Relaxed structures: Pm-3m ScF3(100) on P63/mmc WSe2(0001)

6 cells of ScF3(100) on 10 of WSe2(0001), with [011] along [1-100]; the film is strained by +0.2% and −3.5% in the plane and +0.4% along its normal. The learned potential PET-MAD placed the film on the substrate, for up to three pairs of terminations. DFT then relaxed up to 6 Å on each side of the interface, with the rest of the substrate held and the rest of the film rigid, and the same atoms of each slab alone.

The interface (90 F, 30 Sc, 80 Se and 40 W atoms), relaxed in r2SCAN+rVV10:
240
Lattice="0 5.7146 0 -16.4966 0 0 0 0 60.48" pbc="T T F"
Se -14.841 0.946 7.331
Se -11.541 0.946 7.331
Se -8.242 0.946 7.331
Se -4.942 0.946 7.331
Se -1.643 0.946 7.331
Se -16.49 3.803 7.331
Se -13.191 3.803 7.331
Se -9.892 3.803 7.331
Se -6.592 3.803 7.331
Se -3.293 3.803 7.331
W -16.493 1.898 8.995
W -13.194 1.898 8.995
W -9.894 1.898 8.995
W -6.595 1.898 8.995
W -3.296 1.898 8.995
W -14.843 4.755 8.995
W -11.544 4.755 8.995
W -8.245 4.755 8.995
W -4.945 4.755 8.995
W -1.646 4.755 8.995
Se -14.843 0.945 10.655
Se -11.544 0.945 10.655
Se -8.245 0.945 10.655
Se -4.945 0.945 10.655
Se -1.646 0.945 10.655
Se -16.493 3.803 10.655
Se -13.193 3.803 10.655
Se -9.894 3.803 10.655
Se -6.595 3.803 10.655
Se -3.296 3.803 10.655
Se -13.197 1.905 13.971
Se -9.898 1.905 13.971
Se -6.599 1.905 13.971
Se -3.299 1.905 13.971
Se 0 1.905 13.971
Se -14.847 4.762 13.971
Se -11.548 4.762 13.971
Se -8.248 4.762 13.971
Se -4.949 4.762 13.971
Se -1.65 4.762 13.971
W -14.847 0.952 15.638
W -11.548 0.952 15.638
W -8.248 0.952 15.638
W -4.949 0.952 15.638
W -1.65 0.952 15.638
W -13.197 3.81 15.638
W -9.898 3.81 15.638
W -6.599 3.81 15.638
W -3.299 3.81 15.638
W 0 3.81 15.638
Se -13.197 1.905 17.304
Se -9.898 1.905 17.304
Se -6.599 1.905 17.304
Se -3.299 1.905 17.304
Se 0 1.905 17.304
Se -14.847 4.762 17.304
Se -11.548 4.762 17.304
Se -8.248 4.762 17.304
Se -4.949 4.762 17.304
Se -1.65 4.762 17.304
Se -14.847 0.952 20.513
Se -11.548 0.952 20.513
Se -8.248 0.952 20.513
Se -4.949 0.952 20.513
Se -1.65 0.952 20.513
Se -13.197 3.81 20.513
Se -9.898 3.81 20.513
Se -6.599 3.81 20.513
Se -3.299 3.81 20.513
Se 0 3.81 20.513
W -13.197 1.905 22.179
W -9.898 1.905 22.179
W -6.599 1.905 22.179
W -3.299 1.905 22.179
W 0 1.905 22.179
W -14.847 4.762 22.179
W -11.548 4.762 22.179
W -8.248 4.762 22.179
W -4.949 4.762 22.179
W -1.65 4.762 22.179
Se -14.847 0.952 23.846
Se -11.548 0.952 23.846
Se -8.248 0.952 23.846
Se -4.949 0.952 23.846
Se -1.65 0.952 23.846
Se -13.197 3.81 23.846
Se -9.898 3.81 23.846
Se -6.599 3.81 23.846
Se -3.299 3.81 23.846
Se 0 3.81 23.846
Se -13.199 0.012 27.15
Se -9.896 0.011 27.149
Se -6.595 0.012 27.16
Se -3.3 0.01 27.166
Se -0.004 0.012 27.16
Se -14.849 2.865 27.159
Se -11.547 2.856 27.154
Se -8.245 2.865 27.158
Se -4.945 2.861 27.168
Se -1.653 2.861 27.168
W -13.198 1.912 28.825
W -9.897 1.912 28.824
W -6.599 1.915 28.83
W -3.3 1.91 28.841
W 0.001 1.915 28.83
W -14.846 4.775 28.817
W -11.547 4.766 28.805
W -8.249 4.774 28.816
W -4.95 4.768 28.825
W -1.648 4.768 28.824
Se -16.494 0.006 30.493
Se -6.602 0.006 30.493
Se -14.845 2.881 30.48
Se -11.547 2.867 30.489
Se -8.25 2.881 30.48
Se -4.955 2.869 30.499
Se -1.644 2.869 30.498
Se -13.185 5.713 30.476
Se -9.91 5.713 30.475
Se -3.299 5.708 30.487
F -14.442 1.235 32.926
F -8.724 1.254 32.932
F -3.293 1.696 32.938
F -5.033 0.187 34.66
F -15.579 3.14 34.698
F -10.097 3.103 34.69
F -2.266 5.423 34.709
F -10.556 0.2 34.777
Sc -14.429 1.427 34.756
Sc -8.905 1.425 34.755
Sc -3.398 1.435 34.755
F -12.805 2.684 34.761
F -7.296 2.7 34.813
F -16.075 0.221 34.9
F -4.584 3.106 34.897
F -13.251 5.458 34.91
F -1.753 2.635 34.983
Sc -11.664 4.287 34.953
Sc -6.153 4.3 34.964
Sc -0.669 4.286 34.959
F -7.752 5.457 34.983
F -3.427 1.381 36.88
F -14.408 1.48 36.881
F -8.935 1.474 36.88
F -11.598 4.253 36.885
F -6.094 4.325 36.897
F -0.639 4.316 36.893
F -15.772 0.015 38.9
F -13.023 0.015 38.9
F -10.273 0.015 38.9
F -7.524 0.015 38.9
F -4.774 0.015 38.9
F -2.025 0.015 38.9
Sc -14.398 1.444 38.9
Sc -8.899 1.444 38.9
Sc -3.4 1.444 38.9
F -15.772 2.872 38.9
F -13.023 2.872 38.9
F -10.273 2.872 38.9
F -7.524 2.872 38.9
F -4.774 2.872 38.9
F -2.025 2.872 38.9
Sc -11.648 4.301 38.9
Sc -6.149 4.301 38.9
Sc -0.65 4.301 38.9
F -14.398 1.444 40.924
F -8.899 1.444 40.924
F -3.4 1.444 40.924
F -11.648 4.301 40.924
F -6.149 4.301 40.924
F -0.65 4.301 40.924
F -15.772 0.015 42.948
F -13.023 0.015 42.948
F -10.273 0.015 42.948
F -7.524 0.015 42.948
F -4.774 0.015 42.948
F -2.025 0.015 42.948
Sc -14.398 1.444 42.948
Sc -8.899 1.444 42.948
Sc -3.4 1.444 42.948
F -15.772 2.872 42.948
F -13.023 2.872 42.948
F -10.273 2.872 42.948
F -7.524 2.872 42.948
F -4.774 2.872 42.948
F -2.025 2.872 42.948
Sc -11.648 4.301 42.948
Sc -6.149 4.301 42.948
Sc -0.65 4.301 42.948
F -14.398 1.444 44.972
F -8.899 1.444 44.972
F -3.4 1.444 44.972
F -11.648 4.301 44.972
F -6.149 4.301 44.972
F -0.65 4.301 44.972
F -15.772 0.015 46.996
F -13.023 0.015 46.996
F -10.273 0.015 46.996
F -7.524 0.015 46.996
F -4.774 0.015 46.996
F -2.025 0.015 46.996
Sc -14.398 1.444 46.996
Sc -8.899 1.444 46.996
Sc -3.4 1.444 46.996
F -15.772 2.872 46.996
F -13.023 2.872 46.996
F -10.273 2.872 46.996
F -7.524 2.872 46.996
F -4.774 2.872 46.996
F -2.025 2.872 46.996
Sc -11.648 4.301 46.996
Sc -6.149 4.301 46.996
Sc -0.65 4.301 46.996
F -14.351 1.439 48.992
F -8.852 1.439 48.992
F -3.354 1.439 48.992
F -11.677 4.307 49.026
F -6.178 4.307 49.026
F -0.679 4.307 49.026
Sc -14.406 1.451 50.91
Sc -8.907 1.451 50.91
Sc -3.408 1.451 50.91
F -15.988 0.288 51.073
F -10.489 0.288 51.073
F -4.99 0.288 51.073
F -15.547 3.05 51.078
F -10.048 3.05 51.078
F -4.549 3.05 51.078
F -12.858 2.641 51.194
F -7.36 2.641 51.194
F -1.861 2.641 51.194
Sc -11.656 4.314 51.228
Sc -6.158 4.314 51.228
Sc -0.659 4.314 51.228
F -13.294 5.558 51.191
F -7.795 5.558 51.191
F -2.297 5.558 51.191
F -11.544 4.335 53.053
F -6.046 4.335 53.053
F -0.547 4.335 53.053

The strained slab of Pm-3m ScF3(100) alone (90 F and 30 Sc atoms), relaxed in r2SCAN+rVV10:
120
Lattice="0 5.7146 0 -16.4966 0 0 0 0 33.6" pbc="T T F"
F -3.542 1.452 6.752
F -13.966 1.823 6.837
F -10.302 2.864 7.629
F -7.543 3.038 8.29
F -15.676 0.036 8.425
F -7.568 0.253 8.405
F -10.232 0.167 8.545
F -1.911 2.99 8.514
F -12.884 5.441 8.498
Sc -14.129 1.398 8.617
Sc -3.37 1.558 8.579
F -1.93 0.063 8.659
F -15.612 2.938 8.744
F -4.819 3.1 8.667
F -4.856 0.145 8.792
Sc -9.042 1.76 8.822
Sc -0.503 4.352 8.806
Sc -6.245 4.488 8.795
Sc -11.34 4.184 8.882
F -12.566 2.629 9.103
F -9.759 3.322 9.91
F -8.707 1.217 10.717
F -14.406 1.353 10.726
F -3.381 1.541 10.718
F -6.365 4.333 10.713
F -0.606 4.365 10.732
F -11.753 4.612 10.769
F -15.777 0.035 12.744
F -13.027 0.035 12.744
F -10.278 0.035 12.744
F -7.529 0.035 12.744
F -4.779 0.035 12.744
F -2.03 0.035 12.744
Sc -14.402 1.464 12.744
Sc -8.903 1.464 12.744
Sc -3.404 1.464 12.744
F -15.777 2.892 12.744
F -13.027 2.892 12.744
F -10.278 2.892 12.744
F -7.529 2.892 12.744
F -4.779 2.892 12.744
F -2.03 2.892 12.744
Sc -11.653 4.321 12.744
Sc -6.154 4.321 12.744
Sc -0.655 4.321 12.744
F -14.402 1.464 14.768
F -8.903 1.464 14.768
F -3.404 1.464 14.768
F -11.653 4.321 14.768
F -6.154 4.321 14.768
F -0.655 4.321 14.768
F -15.777 0.035 16.792
F -13.027 0.035 16.792
F -10.278 0.035 16.792
F -7.529 0.035 16.792
F -4.779 0.035 16.792
F -2.03 0.035 16.792
Sc -14.402 1.464 16.792
Sc -8.903 1.464 16.792
Sc -3.404 1.464 16.792
F -15.777 2.892 16.792
F -13.027 2.892 16.792
F -10.278 2.892 16.792
F -7.529 2.892 16.792
F -4.779 2.892 16.792
F -2.03 2.892 16.792
Sc -11.653 4.321 16.792
Sc -6.154 4.321 16.792
Sc -0.655 4.321 16.792
F -14.402 1.464 18.816
F -8.903 1.464 18.816
F -3.404 1.464 18.816
F -11.653 4.321 18.816
F -6.154 4.321 18.816
F -0.655 4.321 18.816
F -15.777 0.035 20.84
F -13.027 0.035 20.84
F -10.278 0.035 20.84
F -7.529 0.035 20.84
F -4.779 0.035 20.84
F -2.03 0.035 20.84
Sc -14.402 1.464 20.84
Sc -8.903 1.464 20.84
Sc -3.404 1.464 20.84
F -15.777 2.892 20.84
F -13.027 2.892 20.84
F -10.278 2.892 20.84
F -7.529 2.892 20.84
F -4.779 2.892 20.84
F -2.03 2.892 20.84
Sc -11.653 4.321 20.84
Sc -6.154 4.321 20.84
Sc -0.655 4.321 20.84
F -14.356 1.459 22.836
F -8.857 1.459 22.836
F -3.358 1.459 22.836
F -11.682 4.327 22.869
F -6.183 4.327 22.869
F -0.684 4.327 22.869
Sc -14.411 1.47 24.754
Sc -8.912 1.47 24.754
Sc -3.413 1.47 24.754
F -15.993 0.308 24.916
F -10.494 0.308 24.916
F -4.995 0.308 24.916
F -15.552 3.07 24.921
F -10.053 3.07 24.921
F -4.554 3.07 24.921
F -12.863 2.661 25.038
F -7.364 2.661 25.038
F -1.865 2.661 25.038
F -13.299 5.578 25.035
F -7.8 5.578 25.035
F -2.301 5.578 25.035
Sc -11.661 4.334 25.072
Sc -6.162 4.334 25.072
Sc -0.663 4.334 25.072
F -11.549 4.355 26.897
F -6.05 4.355 26.897
F -0.551 4.355 26.897
